Relaxed structures: amorphous Ge8Te75Se17

A learned potential made each cell by melting and quenching, and DFT then relaxed it at 0 K.

A cell of the glass, with its volume free (8 Ge, 17 Se and 75 Te atoms), relaxed in r2SCAN+rVV10:
100
Lattice="15.2765 0 0 0 15.2765 0 0 0 15.2765" pbc="T T T"
Te 12.89 0.447 0.077
Te 0.838 2.049 0.229
Te 4.366 14.56 0.273
Te 1.112 14.219 0.399
Te 0.941 11.295 0.664
Te 7.594 11.981 0.938
Te 3.531 5.297 1.006
Te 9.583 5.413 0.982
Te 6.97 1.895 1.213
Te 11.48 2.411 1.35
Te 12.471 8.6 1.469
Te 13.188 11.456 1.566
Te 3.344 8.498 1.72
Te 14.1 14.393 2.228
Te 0.597 8.421 2.346
Te 9.503 0.316 2.362
Te 7.911 9.482 2.446
Te 7.331 6.237 2.497
Se 4.18 10.765 2.719
Te 14.117 4.604 3.101
Te 7.418 13.642 3.307
Te 0.618 2.468 3.474
Te 11.115 11.714 3.68
Te 2.829 14.715 3.715
Te 7.251 3.799 3.896
Te 11.102 8.224 3.879
Te 3.402 4.458 3.953
Se 0.148 6.557 4.149
Te 11.519 14.397 4.078
Te 4.836 6.916 4.502
Te 4.667 1.291 4.56
Te 9.936 3.76 4.605
Te 7.647 10.237 5.013
Te 14.674 10.806 4.972
Te 4.78 10.626 5.189
Ge 12.956 8.752 5.605
Te 1.758 9.429 5.753
Te 12.785 2.517 5.915
Te 6.347 14.776 5.989
Te 0.33 2.45 6.328
Te 2.236 13.757 6.294
Te 14.893 14.627 6.365
Se 3.451 3.612 6.521
Te 8.483 7.06 6.718
Se 7.481 1.637 6.884
Te 14.136 6.897 7.022
Se 13.954 12.172 6.966
Te 5.786 6.715 7.14
Te 9.42 4.503 7.203
Te 2.521 5.893 7.343
Te 11.27 9.74 7.349
Te 11.564 1.043 7.867
Se 7.617 12.306 8.155
Te 5.123 11.338 8.329
Te 2.626 9.46 8.52
Te 11.932 7.451 8.756
Se 14.758 4.312 9.16
Ge 7.015 1.466 9.267
Te 1.665 12.576 9.314
Ge 1.754 4.947 9.638
Te 11.018 12.544 9.821
Se 0.304 14.698 9.832
Te 11.217 2.874 9.899
Se 6.864 3.777 9.861
Te 5.075 15.087 9.866
Te 0.05 10.003 10.009
Se 8.927 9.285 10.055
Ge 7.283 13.695 10.059
Se 8.825 0.253 10.228
Se 2.958 2.987 10.19
Te 5.664 7.004 10.539
Te 4.723 9.731 10.992
Se 1.792 6.811 11.068
Te 13.159 8.368 11.194
Ge 9.409 11.201 11.384
Se 9.503 5.947 11.578
Ge 7.912 7.733 11.572
Te 13.126 1.846 11.679
Te 14.26 4.414 11.684
Te 11.527 14.26 11.92
Ge 7.941 4.17 11.952
Se 7.42 12.371 12.027
Te 3.245 12.303 12.101
Te 0.406 14.728 12.415
Te 2.107 2.626 12.609
Te 13.769 12.729 12.706
Te 1.043 10.525 13.084
Se 9.208 2.558 13.166
Te 10.681 10.641 13.62
Se 6.398 4.822 13.653
Te 2.213 6.263 13.666
Te 4.716 8.79 13.823
Te 7.498 8.933 13.901
Te 14.077 8.745 14.033
Te 6.529 0.336 14.137
Te 14.922 6.143 14.665
Te 4.41 11.833 14.673
Ge 8.101 3.738 14.96
Te 9.98 12.89 15.112
Te 3.531 2.628 15.261

A cell of the glass, with its volume free (8 Ge, 17 Se and 75 Te atoms), relaxed in r2SCAN+rVV10:
100
Lattice="15.2214 0 0 0 15.2214 0 0 0 15.2214" pbc="T T T"
Se 14.449 11.365 0.137
Te 2.827 13.047 0.056
Se 6.947 6.763 0.308
Se 1.581 5.289 0.491
Te 4.36 7.045 0.654
Se 11.468 8.898 0.709
Ge 13.847 9.106 0.703
Te 1.097 0.176 0.769
Te 10.487 5.382 0.935
Te 14.313 4.765 0.96
Te 8.002 8.95 1.009
Te 10.506 2.633 1.201
Se 9.399 12.312 1.345
Te 5.556 10.628 1.907
Te 14.655 2.329 2.316
Te 5.244 4.054 2.276
Te 2.517 3.571 2.477
Te 5.787 14.717 2.532
Te 3.657 12.731 2.685
Se 8.56 2.294 2.834
Se 14.263 8.618 2.993
Ge 11.86 8.424 3.053
Te 13.268 12.613 3.169
Te 11.758 14.891 3.253
Te 2.69 8.509 3.381
Te 0.965 14.814 3.462
Te 9.221 13.438 3.643
Te 10.96 6.018 3.74
Te 1.436 10.83 4.183
Te 6.032 5.828 4.303
Te 7.636 11.003 4.307
Te 2.709 1.49 4.777
Te 0.342 5.051 4.878
Te 9.676 3.267 4.993
Te 10.819 9.881 5.023
Te 5.091 0.076 5.149
Te 2.062 7.07 5.673
Te 13.515 12.699 5.94
Se 13.691 1.491 5.973
Te 6.752 3.76 6.01
Te 3.335 11.853 5.992
Te 13.205 5.844 6.093
Te 9.701 0.473 6.313
Te 13.269 9.936 6.356
Te 8.399 7.427 6.619
Te 10.194 12.795 6.707
Te 4.648 9.471 6.847
Te 7.386 12.42 6.839
Te 3.956 3.733 6.871
Ge 11.872 1.298 7.521
Te 0.018 2.297 7.874
Te 9.977 4.907 7.976
Te 6.046 6.908 8.068
Se 9.346 9.233 8.203
Te 6.977 1.38 8.326
Te 4.187 1.461 8.508
Te 1.214 13.668 8.535
Se 0.904 9.634 8.612
Te 14.186 6.156 8.841
Se 12.444 14.685 8.936
Te 2.958 6.351 9.026
Ge 3.184 8.985 9
Se 11.464 2.974 9.114
Ge 14.685 0.187 9.348
Ge 7.217 10.042 9.267
Te 11.595 6.862 9.37
Te 12.845 11.169 9.795
Ge 0.245 11.59 9.787
Te 7.72 13.616 9.803
Te 4.998 13.503 10.243
Te 7.919 3.015 10.407
Te 7.799 7.663 10.648
Se 8.714 11.437 10.754
Te 0.334 4.068 10.897
Te 4.999 3.18 11.235
Te 4.201 9.697 11.348
Te 1.792 6.35 11.576
Se 14.629 0.729 11.658
Se 1.025 11.731 12.039
Te 5.397 7.372 12.089
Se 12.442 12.344 12.062
Te 12.424 4.802 12.217
Te 1.895 0.198 12.328
Te 9.797 8.613 12.503
Se 13.621 8.797 12.453
Te 11.331 0.961 12.628
Te 5.203 0.077 12.7
Te 2.403 2.925 12.72
Te 9.773 5.029 13.029
Ge 14.166 11.043 13.024
Te 8.452 14.286 13.246
Te 8.946 2.245 13.313
Te 6.04 4.11 13.664
Te 8.159 10.398 13.758
Te 13.126 2.933 14.178
Te 15.143 7.665 14.174
Te 6.006 13.311 14.53
Te 3.902 9.625 15.022
Te 10.617 14.11 15.027
Te 5.611 1.782 15.169

A cell of the glass, with its volume free (8 Ge, 17 Se and 75 Te atoms), relaxed in r2SCAN+rVV10:
100
Lattice="15.278 0 0 0 15.278 0 0 0 15.278" pbc="T T T"
Se 7.48 4.828 0.201
Te 0.955 9.179 0.304
Te 6.571 11.501 0.33
Te 5.974 0.814 0.421
Te 12.228 0.079 0.899
Te 13.271 4.047 1.028
Te 3.006 11.692 1.299
Te 9.509 14.31 1.314
Te 3.783 1.834 1.782
Te 6.091 8.277 1.849
Te 6.555 13.838 1.983
Te 13.497 12.507 2.15
Te 0.67 5.212 2.296
Te 5.985 5.546 2.289
Te 9.446 3.199 2.48
Te 9.963 6.975 2.716
Te 10.917 11.581 2.836
Ge 11.961 3.23 3.156
Se 12.423 0.859 3.42
Te 8.308 9.064 3.381
Te 15.132 7.657 3.601
Te 2.363 8.929 3.646
Te 0.807 2.704 3.682
Te 2.938 13.432 3.676
Te 0.528 14.823 3.728
Te 8.536 14.951 4.641
Se 6.099 11.62 4.717
Te 4.08 6.055 4.815
Se 11.526 9.958 4.762
Te 8.351 3.987 5.059
Se 12.574 4.354 5.152
Te 14.345 10.222 5.225
Te 4.81 3.449 5.403
Te 13.496 13.856 5.426
Te 4.34 0.016 5.741
Ge 6.47 13.747 5.761
Te 1.872 10.455 5.937
Te 2.168 2.852 6.234
Ge 10.469 4.79 6.238
Te 5.953 7.675 6.2
Te 10.804 12.397 6.462
Te 0.613 6.329 6.736
Te 9.22 1.174 6.804
Se 10.328 7.11 6.777
Te 14.618 1.622 7.132
Te 5.641 10.624 7.179
Te 13.932 8.188 7.53
Te 14.81 12.53 7.465
Te 6.727 13.103 8.285
Te 10.782 14.548 8.276
Te 9.631 10.622 8.38
Se 10.501 3.953 8.487
Se 13.733 3.426 8.644
Te 5.416 6.931 8.796
Te 0.407 14.92 8.844
Te 4.439 15.173 8.772
Ge 10.88 6.255 8.936
Te 6.806 4.196 9.042
Te 1.126 10.065 9.111
Te 3.483 2.613 9.162
Te 1.841 5.971 9.192
Se 13.132 6.649 9.616
Se 7.794 1.749 9.793
Ge 0.233 4.092 10.103
Te 2.803 12.032 10.141
Te 4.688 9.793 10.197
Te 12.262 9.494 10.527
Se 9.545 7.259 10.625
Te 10.632 11.872 10.611
Se 1.491 2.157 10.803
Te 7.267 10.548 10.932
Ge 7.985 5.491 10.968
Te 13.767 14.092 11.172
Te 12.29 1.099 11.259
Te 14.777 9.545 11.636
Te 4.995 14.616 11.695
Te 7.608 13.849 11.948
Se 14.149 4.606 12.049
Ge 7.702 2.276 12.073
Se 6.254 6.655 12.151
Se 9.214 4.076 12.428
Se 5.467 2.839 12.817
Te 2.197 6.493 12.8
Te 1.436 13.617 12.823
Te 14.196 2.254 12.977
Te 2.615 9.186 13.271
Se 8.595 0.499 13.385
Te 8.001 9.449 13.395
Te 12.119 13.345 13.508
Ge 5.813 4.985 13.812
Te 3.819 12.727 14.052
Te 14.173 7.746 14.167
Te 9.165 11.813 14.621
Te 14.015 11.713 14.794
Te 2.059 2.02 14.923
Te 3.592 5.625 15.034
Te 11.969 9.142 15.093
Te 0.612 14.961 15.126
Te 11.041 2.532 15.216
Te 10.054 7.089 15.266

A cell of the glass, with its volume free (8 Ge, 17 Se and 75 Te atoms), relaxed in r2SCAN+rVV10:
100
Lattice="15.1225 0 0 0 15.1225 0 0 0 15.1225" pbc="T T T"
Te 6.028 5.065 0.013
Te 10.577 5.221 0.053
Te 14.849 10.89 0.123
Se 12.867 1.89 0.215
Te 9.079 2.763 0.403
Te 12.962 7.296 0.378
Te 6.518 7.879 0.699
Te 3.865 11.859 0.666
Te 13.751 13.599 0.721
Ge 12.346 3.898 1.401
Te 7.349 0.052 1.461
Te 7.341 11.011 1.506
Se 14.274 5.261 1.649
Se 1.267 1.987 1.735
Ge 2.77 3.858 1.972
Te 10.001 13.421 2.613
Te 1.534 12.478 2.706
Te 5.032 14.174 2.685
Ge 9.25 3.197 2.946
Ge 12.798 8.232 2.867
Te 3.169 8.468 2.856
Te 9.136 9.004 2.897
Te 4.998 3.044 3.008
Se 12.788 10.587 2.955
Se 5.358 7.396 3.219
Se 8.085 5.262 3.259
Se 11.546 3.348 3.578
Te 12.521 14.27 3.626
Se 10.917 7.177 3.723
Se 2.061 5.226 3.837
Te 6.432 12.072 3.897
Se 14.742 7.448 4.108
Se 3.491 1.713 4.634
Te 8.153 1.56 4.657
Te 2.931 10.963 4.825
Te 9.4 10.933 5.007
Te 14.992 13.077 5.018
Te 14.61 2.493 5.376
Ge 1.936 3.418 5.375
Te 12.143 10.511 5.462
Ge 7.948 5.193 5.63
Te 15.089 9.254 5.91
Te 2.631 13.717 6.015
Se 5.655 4.738 6.149
Te 11.743 15.119 6.325
Te 8.885 7.422 6.547
Te 9.406 3.233 6.569
Te 5.797 13.852 6.565
Te 12.563 6.105 6.746
Se 2.807 7.392 6.804
Te 6.373 8.849 6.856
Te 9.654 13.585 7.185
Ge 4.992 6.681 7.313
Se 2.331 4.142 7.65
Te 3.658 9.854 7.613
Te 13.704 3.559 7.856
Te 13.978 7.938 8.276
Te 2.392 1.678 8.503
Te 10.366 5.815 8.715
Te 14.768 11.639 8.779
Te 5.387 12.188 8.751
Te 2.337 13.487 8.764
Te 14.808 0.941 8.867
Te 12.136 10.463 8.961
Te 7.706 10.583 9.214
Te 7.542 2.134 9.461
Te 11.232 1.468 9.69
Te 11.108 13.049 9.683
Te 5.218 5.544 9.79
Te 7.786 6.183 10.522
Te 1.477 6.303 10.501
Te 12.147 4.462 10.614
Te 5.891 0.281 10.717
Te 0.655 10.172 10.947
Te 8.621 12.225 11.313
Te 13.428 1.073 11.511
Te 12.993 7.063 11.48
Te 1.06 3.823 11.62
Te 3.985 2.073 11.71
Te 8.554 3.299 11.741
Te 3.824 7.159 11.694
Te 3.533 10.861 11.657
Te 3.182 13.581 11.947
Te 10.418 7.998 12.035
Te 10.113 0.935 12.196
Te 12.985 13.259 12.231
Te 6.943 8.548 12.921
Te 6.3 11.231 12.936
Te 13.307 10.405 12.978
Se 0.739 0.972 13.147
Te 6.754 15.02 13.791
Se 0.156 4.641 13.982
Te 4.996 2.017 14.352
Se 1.011 8.443 14.421
Te 10.909 9.393 14.415
Te 2.292 13.873 14.596
Te 3.264 5.058 14.788
Ge 0.013 2.412 14.868
Te 3.389 8.971 14.98
Te 11.156 13.335 15.047

A cell of the glass, with its volume free (8 Ge, 17 Se and 75 Te atoms), relaxed in r2SCAN+rVV10:
100
Lattice="15.1735 0 0 0 15.1735 0 0 0 15.1735" pbc="T T T"
Te 7.491 1.3 0.248
Se 3.966 13.648 0.235
Ge 11.723 5.907 0.34
Ge 1.22 8.569 0.396
Te 11.966 1.132 0.537
Se 9.879 4.382 0.664
Se 10.888 10.292 0.744
Te 7.88 5.937 0.772
Te 0.056 12.722 0.775
Te 5.434 3.27 1.019
Ge 2.497 11.902 0.979
Ge 12.947 9.262 1.191
Te 0.732 5.007 1.543
Se 3.396 1.738 1.71
Se 7.311 10.033 1.981
Se 12.354 7.177 2.301
Ge 9.599 8.785 2.282
Se 0.833 8.626 2.688
Te 8.702 1.092 2.853
Te 14.125 11.046 2.92
Se 7.081 12.218 2.935
Se 12.029 12.64 3.085
Te 12.79 15.121 3.157
Se 3.019 11.281 3.267
Te 13.563 3.152 3.516
Te 3.412 5.421 3.498
Te 3.76 8.217 3.457
Se 4.832 14.669 3.974
Ge 5.006 12.303 4.156
Te 6.673 2.309 4.273
Te 10.867 4.218 4.38
Te 6.413 8.566 4.359
Se 2.722 2.319 4.811
Te 9.957 9.878 4.825
Te 7.907 4.768 5.045
Te 12.551 8.994 5.006
Te 1.08 13.562 5.093
Ge 3.059 0.08 5.472
Te 10.526 1.087 5.499
Te 9.539 13.643 5.917
Te 2.15 5.798 6.006
Te 14.388 2.91 6.162
Te 14.388 5.775 6.195
Te 14.084 14.898 6.151
Se 4.502 11.759 6.414
Te 5.563 4.762 6.741
Te 11.491 5.201 6.909
Te 9.047 7.127 6.997
Te 0.891 10.354 7.021
Te 6.209 8.097 7.189
Te 6.637 0.968 7.293
Te 2.695 3.236 7.388
Te 6.753 10.971 7.498
Te 13.404 10.071 7.566
Te 9.114 2.288 7.73
Te 3.627 0.325 8.042
Te 2.111 8.257 8.308
Te 10.822 13.147 8.317
Te 9.732 10.363 8.374
Te 11.486 0.798 9.093
Te 14.106 14.622 9.244
Te 1.947 13.401 9.291
Te 6.497 4.381 9.367
Te 14.394 2.857 9.523
Te 14.663 5.662 9.52
Te 8.767 6.406 9.752
Te 11.459 7.803 9.944
Te 6.942 0.909 10.156
Te 3.273 4.044 10.429
Te 8.102 13.365 10.399
Te 13.632 10.261 10.889
Te 4.185 12.851 10.9
Te 1.794 8.833 11.037
Te 10.514 4.043 11.154
Te 9.495 10.638 11.185
Te 6.178 9.522 11.316
Te 1.154 2.523 11.485
Te 4.216 7.579 11.571
Te 4.483 0.326 11.742
Te 0.597 11.968 11.724
Te 11.832 12.37 11.703
Te 10.442 0.165 11.943
Ge 11.944 6.156 11.86
Se 14.276 5.859 12.084
Te 14.192 14.242 12.242
Te 7.256 3.802 12.536
Te 12.168 2.269 12.756
Te 6.878 13.528 12.971
Te 4.58 3.454 13.323
Te 7.362 6.514 13.261
Se 11.146 7.382 13.746
Te 2.249 14.668 13.82
Te 6.513 9.661 14.113
Te 8.515 11.599 14.135
Se 14.304 8.915 14.46
Se 2.934 10.031 14.747
Te 2.21 6.278 14.77
Te 9.885 14.663 14.875
Te 1.653 2.094 15.142
Te 13.663 4.188 15.114

A cell of the glass, with its volume free (8 Ge, 17 Se and 75 Te atoms), relaxed in r2SCAN+rVV10:
100
Lattice="15.1929 0 0 0 15.1929 0 0 0 15.1929" pbc="T T T"
Te 9.781 9.637 0.216
Te 1.155 0.966 0.627
Te 13.159 11.542 0.642
Te 13.662 3.87 0.876
Te 6.41 10.324 1.002
Te 3.58 10.5 1.021
Te 10.213 6.627 1.104
Te 2.884 13.322 1.133
Te 0.743 5.303 1.407
Te 4.113 6.987 1.356
Te 7.209 13.128 1.436
Te 7.712 1.121 1.745
Te 14.025 7.297 1.945
Te 10.422 1.788 1.986
Te 0.517 9.467 2.33
Se 13.928 14.43 2.414
Te 11.793 9.944 2.551
Te 4.933 4.591 2.704
Te 8.004 7.382 2.692
Te 1.339 1.856 3.405
Se 4.09 14.061 3.389
Te 10.905 12.975 3.487
Te 8.23 12.246 3.869
Te 13.587 1.211 3.975
Te 7.891 4.669 3.968
Te 0.25 12.771 3.994
Te 2.16 8.369 4.248
Te 6.881 1.83 4.337
Ge 2.026 14.699 4.358
Te 10.695 0.444 4.499
Te 5.186 10.668 4.587
Te 3.079 4.661 4.68
Te 10.621 4.793 4.753
Se 5.873 8.211 4.802
Te 9.613 9.035 4.854
Se 13.683 9.37 5.4
Se 15.031 5.528 6.014
Ge 0.252 7.899 5.987
Se 1.734 11.473 6.136
Ge 10.128 6.832 6.27
Te 4.188 6.538 6.499
Te 13.509 13.196 6.595
Se 2.126 0.036 6.678
Se 10.421 10.538 6.897
Te 5.708 14.818 7.004
Te 4.544 11.327 7.208
Te 8.33 14.129 7.193
Ge 0.838 13.271 7.345
Ge 12.367 9.341 7.391
Te 6.092 2.492 7.515
Se 8.583 2.684 7.597
Te 7.862 6.618 7.563
Te 12.083 1.666 7.873
Se 11.881 7.07 7.882
Te 14.762 2.308 8.108
Ge 0.872 5.743 8.156
Se 3.06 4.84 8.333
Se 0.987 8.129 8.269
Te 6.987 10.529 8.511
Te 12.214 14.264 8.818
Se 13.308 10.394 9.325
Te 8.062 12.914 9.631
Te 5.109 7.679 9.69
Se 1.087 13.189 9.727
Te 3.455 14.098 9.809
Se 10.814 4.598 9.904
Ge 8.916 6.065 9.869
Te 3.153 1.677 9.976
Ge 9.033 2.988 9.964
Te 14.735 4.375 9.972
Te 13.709 8.266 10.723
Te 9.762 0.625 10.921
Se 7.39 4.478 10.905
Te 9.257 8.477 10.851
Te 4.972 10.215 10.907
Te 2.755 6.955 11.011
Te 5.525 1.399 11.487
Te 11.031 12.193 12.031
Te 13.643 0.241 12.13
Te 13.791 12.255 12.411
Te 1.592 3.587 12.46
Te 11.506 8.358 12.511
Te 2.999 9.033 12.828
Te 1.192 0.033 12.889
Te 4.675 12.704 12.95
Se 0.411 5.836 13.077
Te 7.639 12.961 13.204
Te 8.246 0.532 13.262
Te 13.174 4.809 13.453
Te 1.636 12.502 13.49
Te 7.46 9.593 13.628
Te 4.472 0.203 13.777
Te 14.078 9.787 13.872
Te 9.013 5.661 13.951
Te 10.763 2.937 14.122
Te 4.822 5.942 14.062
Te 12.305 0.539 14.535
Te 10.358 12.537 14.723
Te 2.901 3.041 14.914
Te 6.835 4.243 14.875
